Computed properties of Co3RhCu4Al8 (Imm2)

This crystal was modelled from RhCuAl2 (Cmme; itself a constructed crystal) by replacing 75% of the Rh by Co in an ordered pattern.

VASP relaxed the cell in r2SCAN, with PBE PAW potentials (Al, Co, Cu, Rh_pv), a 500 eV cutoff, Gaussian smearing of 0.1 eV. That geometry also served for the hybrid HSE06 (VASP). A copy was also relaxed with the machine-learned potential PET-OMat-S.

Computing times, on virtual CPUs of a shared Intel Xeon server
Method | k-points | One run
r2SCAN (VASP) | 7×7×7 | not given
r2SCAN (GPAW) | 7×7×7 | 9.5 min on 8 CPUs
TM (VASP) | 7×7×7 | not given
HSE06 (VASP) | 6×6×6 | not given
PET-OMat-S | n/a | under 1 s on 1 CPU
One run is the wall time to compute the 16-atom cell from scratch, at fixed geometry with those k-points, plus any analysis of its bands, orbitals and charges, which differs between methods. HSE06 (VASP) takes its exact exchange from every second k-point along each axis.

The properties listed below are for a state with no moment on Co. HSE06 tends to make a metal's bands too wide and its moments too large, so a GGA is often nearer to measurement. The density of states is a broadened average over interpolated bands, and can be 20% or more from the value at the Fermi level itself.

The crystal is orthorhombic (Imm2). Its primitive cell in POSCAR format:
Co3RhCu4Al8
1.0
-4.9986 0 0
2.4993 -3.9486 5.0266
2.4993 3.9486 5.0266
Al Cu Co Rh
8 4 3 1
Direct
0.5003 0.2525 0.2449
0.997 0.7449 0.7525
0.997 0.2525 0.2449
0.5003 0.7449 0.7525
0.9119 0.1619 0.6619
0.4106 0.6606 0.1606
0.5933 0.3433 0.8433
0.0857 0.8357 0.3357
0.2499 0.9995 0.0018
0.7514 0.5018 0.4995
0.7514 0.9995 0.0018
0.2499 0.5018 0.4995
0.6612 0.9112 0.4112
0.1626 0.4126 0.9126
0.8378 0.5878 0.0878
0.3395 0.0895 0.5895

Method | Formation energy (eV/atom) | Volume per atom (Å³) | Bulk modulus (GPa) | Density of states within 0.4 eV of E_F (states/eV per atom)
r2SCAN | −0.467 | 12.40 | n/a | 0.14
HSE06 | n/a | n/a | n/a | 0.09
PET-OMat-S | −0.455 | 12.79 | 144 | n/a

It has no band gap in r2SCAN, and the states at the Fermi level are mainly Co d. It has none in HSE06 either.

At 0 K, PET-OMat-S finds no imaginary vibration in a supercell of 32 atoms. Its r2SCAN energy of mixing from RhCuAl2 and CoCuAl2 in the Cmme structure is +5 meV/atom.